Relaxed structures: Sr3SiCl2

Films of Sr3SiCl2 were cut with (010) or (100) faces. Each has the bulk's composition, and bare surfaces. Indices refer to the conventional cell of the ordered crystal (C2/m). On the cubic axes of the simpler crystal in which Si and Cl aren't told apart, (010) is of the type {110} and (100) is of the type {100}. The in-plane lattice was held at the bulk's, and all atoms relaxed.

Sr3SiCl2 (Immm), relaxed in PBEsol:
{"group": "Immm", "cell": {"a": 4.476, "b": 6.089, "c": 13.138}, "sites": [["Cl", "4j", 0, 0.5, 0.327], ["Si", "2d", 0, 0.5, 0], ["Sr", "2a", 0, 0, 0], ["Sr", "4i", 0, 0, 0.3459]]}

Sr3SiCl2 (Immm), relaxed in r2SCAN+D3(BJ):
{"group": "Immm", "cell": {"a": 4.529, "b": 6.133, "c": 13.23}, "sites": [["Cl", "4j", 0, 0.5, 0.3268], ["Si", "2d", 0, 0.5, 0], ["Sr", "2a", 0, 0, 0], ["Sr", "4i", 0, 0, 0.3473]]}

The (010) surface of Sr3SiCl2 (Immm), 13.2 Å film, relaxed in HSE06:
12
Lattice="6.1581 0.0037 0 -0.0028 4.5773 0 0 0 24.1521" pbc="T T F"
Cl 3.079 0.002 6.518
Sr 0 0 6.817
Sr 3.078 2.291 8.555
Si -0.001 2.289 8.735
Sr 0 0 10.77
Cl 3.079 0.002 11.106
Cl -0.001 2.289 13.046
Sr 3.078 2.291 13.382
Si 3.079 0.002 15.417
Sr 0 0 15.597
Sr 3.078 2.291 17.335
Cl -0.001 2.289 17.634

The (010) surface of Sr3SiCl2 (Immm), 13.2 Å film, relaxed in PBEsol:
12
Lattice="6.0894 0.0037 0 -0.0027 4.4755 0 0 0 24.1521" pbc="T T F"
Cl 3.045 0.002 6.66
Sr 0 0 6.905
Sr 3.043 2.24 8.678
Si -0.001 2.238 8.838
Sr 0 0 10.864
Cl 3.045 0.002 11.077
Cl -0.001 2.238 13.075
Sr 3.043 2.24 13.288
Si 3.045 0.002 15.314
Sr 0 0 15.474
Sr 3.043 2.24 17.248
Cl -0.001 2.238 17.492

The (010) surface of Sr3SiCl2 (Immm), 13.2 Å film, relaxed in r2SCAN:
12
Lattice="6.1633 0.0037 0 -0.0028 4.5598 0 0 0 24.1521" pbc="T T F"
Cl 3.082 0.002 6.577
Sr 0 0 6.847
Sr 3.08 2.282 8.612
Si -0.001 2.28 8.779
Sr 0 0 10.815
Cl 3.082 0.002 11.079
Cl -0.001 2.28 13.074
Sr 3.08 2.282 13.337
Si 3.082 0.002 15.373
Sr 0 0 15.54
Sr 3.08 2.282 17.305
Cl -0.001 2.28 17.575

The (010) surface of Sr3SiCl2 (Immm), 13.2 Å film, relaxed in r2SCAN+D3(BJ):
12
Lattice="6.133 0.0037 0 -0.0027 4.5264 0 0 0 24.1521" pbc="T T F"
Cl 3.067 0.002 6.603
Sr 0 0 6.871
Sr 3.065 2.265 8.649
Si -0.001 2.263 8.811
Sr 0 0 10.842
Cl 3.067 0.002 11.075
Cl -0.001 2.263 13.077
Sr 3.065 2.265 13.31
Si 3.067 0.002 15.341
Sr 0 0 15.503
Sr 3.065 2.265 17.281
Cl -0.001 2.263 17.55

The (100) surface of Sr3SiCl2 (Immm), 12.2 Å film, relaxed in HSE06:
24
Lattice="13.5358 0 0 0 4.5773 0 0 0 22.1379" pbc="T T F"
Cl 4.759 4.558 6.32
Cl 8.777 4.558 6.32
Sr 1.929 2.288 6.369
Sr 11.607 2.288 6.369
Si 0 4.576 6.473
Sr 6.768 2.271 6.651
Cl 2.415 2.282 9.542
Cl 11.121 2.282 9.542
Sr 0 4.575 9.477
Sr 4.73 4.564 9.53
Sr 8.806 4.564 9.53
Si 6.768 2.275 9.571
Sr 2.038 2.283 12.607
Sr 11.498 2.283 12.607
Si 0 4.572 12.567
Cl 4.353 4.565 12.596
Cl 9.183 4.565 12.596
Sr 6.768 2.272 12.661
Sr 0 4.575 15.487
Si 6.768 2.271 15.665
Cl 2.009 2.289 15.818
Cl 11.527 2.289 15.818
Sr 4.839 4.559 15.769
Sr 8.697 4.559 15.769

The (100) surface of Sr3SiCl2 (Immm), 12.2 Å film, relaxed in PBEsol:
24
Lattice="13.1341 0 0 0 4.4755 0 0 0 22.1379" pbc="T T F"
Cl 4.555 4.464 6.333
Cl 8.579 4.464 6.333
Sr 1.945 2.231 6.457
Sr 11.189 2.231 6.457
Sr 6.567 2.226 6.646
Si 0 4.467 6.584
Si 6.567 2.228 9.532
Sr 0 4.468 9.546
Sr 4.523 4.465 9.511
Sr 8.612 4.465 9.511
Cl 2.292 2.229 9.594
Cl 10.842 2.229 9.594
Cl 4.275 4.465 12.544
Cl 8.859 4.465 12.544
Sr 2.045 2.229 12.627
Sr 6.567 2.226 12.591
Sr 11.09 2.229 12.627
Si 0 4.466 12.606
Sr 0 4.468 15.491
Si 6.567 2.227 15.554
Sr 4.622 4.464 15.681
Sr 8.512 4.464 15.681
Cl 2.012 2.231 15.804
Cl 11.122 2.231 15.804

The (100) surface of Sr3SiCl2 (Immm), 12.2 Å film, relaxed in r2SCAN:
24
Lattice="13.3834 0 0 0 4.5598 0 0 0 22.1379" pbc="T T F"
Cl 4.664 4.545 6.306
Cl 8.719 4.545 6.306
Sr 1.946 2.276 6.385
Sr 11.438 2.276 6.385
Si 0 4.555 6.511
Sr 6.692 2.266 6.622
Si 6.692 2.268 9.534
Sr 4.641 4.548 9.508
Sr 8.743 4.548 9.508
Sr 0 4.554 9.504
Cl 2.356 2.272 9.564
Cl 11.027 2.272 9.564
Sr 2.051 2.273 12.63
Sr 6.692 2.267 12.634
Sr 11.332 2.273 12.63
Cl 4.336 4.549 12.574
Cl 9.048 4.549 12.574
Si 0 4.552 12.604
Sr 0 4.555 15.515
Si 6.692 2.266 15.627
Cl 2.028 2.276 15.831
Cl 11.356 2.276 15.831
Sr 4.746 4.545 15.753
Sr 8.637 4.545 15.753

The (100) surface of Sr3SiCl2 (Immm), 12.2 Å film, relaxed in r2SCAN+D3(BJ):
24
Lattice="13.2385 0 0 0 4.5264 0 0 0 22.1379" pbc="T T F"
Cl 4.59 4.511 6.307
Cl 8.648 4.511 6.307
Sr 1.948 2.259 6.398
Sr 11.29 2.259 6.398
Si 0 4.521 6.538
Sr 6.619 2.249 6.624
Si 6.619 2.252 9.526
Sr 0 4.521 9.519
Sr 4.57 4.515 9.507
Sr 8.669 4.515 9.507
Cl 2.319 2.255 9.58
Cl 10.92 2.255 9.58
Sr 2.049 2.256 12.631
Sr 6.619 2.25 12.619
Sr 11.189 2.256 12.631
Si 0 4.519 12.612
Cl 4.301 4.515 12.558
Cl 8.938 4.515 12.558
Sr 0 4.522 15.513
Si 6.619 2.249 15.599
Sr 4.671 4.512 15.74
Sr 8.567 4.512 15.74
Cl 2.029 2.259 15.831
Cl 11.209 2.259 15.831
